RbZn2Cl5 (C2)

This crystal was built from CsBe2I5 (C2; itself a constructed crystal) by replacing Be by Zn, then replacing Cs by Rb, then replacing I by Cl.

How was it computed?
Our DFT code relaxed the cell in HSE06, with our DFT code's soft PAW datasets, plane waves to 420 eV, Gaussian smearing of 0.02 eV. A copy was also relaxed with r2SCAN (our DFT code) and the machine-learned potential PET-MAD-S 1.6.

Computing times, on virtual CPUs of a shared AMD EPYC server
Method | k-points | One run
HSE06 (our DFT code) | 5×5×3 | 74 s on 2 CPUs
r2SCAN (our DFT code) | 5×5×3 | 42 s on 1 CPU
r2SCAN+D3(BJ) (GPAW) | 5×5×3 | not given
M05-2X (VASP) | 3×3×2 | not given
HSE06+BSE (VASP) | 4×4×3 | not given
PET-MAD-S 1.6 | n/a | under 1 s on 1 CPU
One run is the wall time to compute the 8-atom cell from scratch, at fixed geometry with those k-points, plus any analysis of its bands, orbitals and charges, which differs between methods. The time of a method with +BSE in its name includes its semilocal bands and screening, but not the run whose gap it borrows.

Where are the atoms?
The crystal is monoclinic (C2). Its primitive cell in POSCAR format:
RbZn2Cl5
1.0
5.6929 -2.7655 0.1516
5.6929 2.7655 0.1516
-1.0904 0 7.6928
Zn Cl Rb
2 5 1
Direct
0.493 0.8267 0.5974
0.1733 0.507 0.4026
0.0885 0.9115 0.5
0.6338 0.6589 0.8563
0.3411 0.3662 0.1437
0.7514 0.6079 0.3625
0.3921 0.2486 0.6375
0.9789 0.0211 0

What does the calculation predict?
Band gap (eV): HSE06 gives 5.67, r2SCAN gives 4.86
Formation energy (eV/atom): HSE06 gives −1.532, r2SCAN gives −1.623, PET-MAD-S 1.6 gives −1.638
Volume per atom (Å³): HSE06 gives 30.39, r2SCAN gives 27.77, PET-MAD-S 1.6 gives 27.95
Bulk modulus (GPa): PET-MAD-S 1.6 gives 9
Harmonic-mean electron mass (m_e): HSE06 gives 0.454, r2SCAN gives 0.457
Shear modulus (GPa): PET-MAD-S 1.6 gives 4

In HSE06 the gap is direct. M05-2X typically makes a semiconductor's gap 2.1 eV too wide. The hybrid M05-2X in the program VASP disagrees on the band gap, giving 8.35 eV. Excitons were added by the Bethe-Salpeter equation (HSE06+BSE, in VASP), on PBEsol bands moved rigidly to the gap of HSE06. In tests, such excitons' binding energies lay up to 35% above those of published calculations. The ions are held still. In a polar crystal their screening weakens the real binding, at times severalfold if it is well under 1 eV. The equation's k-mesh and limited bands can put its refractive index 5% off, or 10% near the absorption edge. HSE06's gap is often 1 to 3 eV too narrow in a wide-gap crystal, and about 1 eV in a thin film, which puts the excitons too low by as much, and an index up to 15% too high. In HSE06+BSE, the lowest direct exciton's binding energy is 1.11 eV, the lowest bright exciton's energy is 4.56 eV and the mean refractive index at 589 nm is 1.80. The binding energy counts from the smallest direct gap, and that exciton is bright.

What is known of its stability?
At 0 K, PBEsol in our DFT code finds a vibration that is very soft or unstable.